Relaxed point defects in Ni7Pt3 (Pmm2)

Each is one defect in a periodic cell, named by the atoms that it adds and removes. Nearby atoms may have rearranged, and its site needn't be the most stable one. Unless it was free, the lattice is the bulk crystal's, which may come from another functional.

One interstitial Zn atom (Ni56Pt24Zn, net moment 52.7 μB), relaxed in r2SCAN with the lattice free:
81
Lattice="-5.2643 -6.9323 0.0025 0 13.8646 0.0002 0.0065 6.9324 -13.6285" pbc="T T T"
Ni -2.644 6.904 -13.599
Ni -0.009 6.938 -13.59
Ni -0.012 10.387 -13.604
Ni -0.009 13.836 -13.59
Ni -2.644 13.87 -13.599
Ni -2.675 10.387 -13.504
Ni -3.952 1.735 -12.381
Ni -3.952 5.175 -12.381
Ni -1.315 5.194 -12.403
Ni -3.967 8.648 -12.363
Ni -3.967 12.126 -12.363
Ni -1.315 15.58 -12.403
Ni -1.336 8.653 -12.348
Ni -1.336 12.121 -12.348
Ni -2.625 3.455 -11.222
Ni -2.648 6.918 -11.199
Ni -0.002 6.937 -11.192
Ni -0.006 10.387 -11.191
Ni -0.002 13.837 -11.192
Ni -2.648 13.856 -11.199
Ni -0.02 17.319 -11.213
Ni -2.645 10.387 -11.145
Ni -3.943 1.724 -9.968
Ni -3.943 5.186 -9.968
Ni -1.325 5.206 -9.999
Ni -3.971 8.668 -9.955
Ni -3.971 12.107 -9.955
Ni -1.325 15.568 -9.999
Ni -1.325 8.661 -9.949
Ni -1.325 12.113 -9.949
Ni -5.233 0.024 -8.776
Ni -5.241 3.455 -8.763
Ni -2.656 3.455 -8.794
Ni -5.233 6.886 -8.776
Ni -2.671 6.948 -8.779
Ni -2.671 13.826 -8.779
Ni -0.046 17.319 -8.773
Ni -2.634 10.387 -8.739
Pt -1.308 5.285 -7.468
Pt -1.308 15.489 -7.468
Pt -1.334 8.664 -7.365
Pt -1.334 12.111 -7.365
Pt -3.95 1.716 -7.317
Pt -3.95 5.194 -7.317
Pt -3.96 8.692 -7.345
Pt -3.96 12.082 -7.345
Ni -2.345 3.455 -6.304
Ni -2.621 -0.066 -5.961
Ni -0.096 6.852 -5.988
Ni -2.621 6.976 -5.961
Ni -0.096 13.922 -5.987
Ni -0.001 3.455 -5.888
Zn -0.114 10.387 -5.852
Ni -2.692 10.387 -5.828
Ni -3.439 3.455 -4.484
Pt -4.015 -1.729 -4.414
Pt -4.051 1.221 -4.411
Pt -1.419 1.758 -4.443
Pt -1.419 5.151 -4.443
Pt -4.051 5.689 -4.411
Pt -4.015 8.638 -4.414
Pt -1.371 8.597 -4.401
Pt -1.371 12.177 -4.401
Pt -2.63 10.387 -2.681
Pt -5.246 3.455 -2.637
Pt -0.006 3.455 -2.647
Pt -2.671 -0.047 -2.539
Pt -0.067 6.827 -2.539
Pt -2.671 6.956 -2.539
Pt -0.067 13.947 -2.538
Pt -2.576 3.455 -2.328
Ni -3.955 -1.791 -1.191
Ni -3.998 1.692 -1.179
Ni -3.998 5.218 -1.179
Ni -3.955 8.701 -1.191
Ni -1.317 8.665 -1.228
Ni -1.317 12.108 -1.228
Ni -1.33 1.709 -1.124
Ni -1.33 5.2 -1.124
Ni -2.622 10.387 -0.013
Ni -0.018 10.387 -0.002
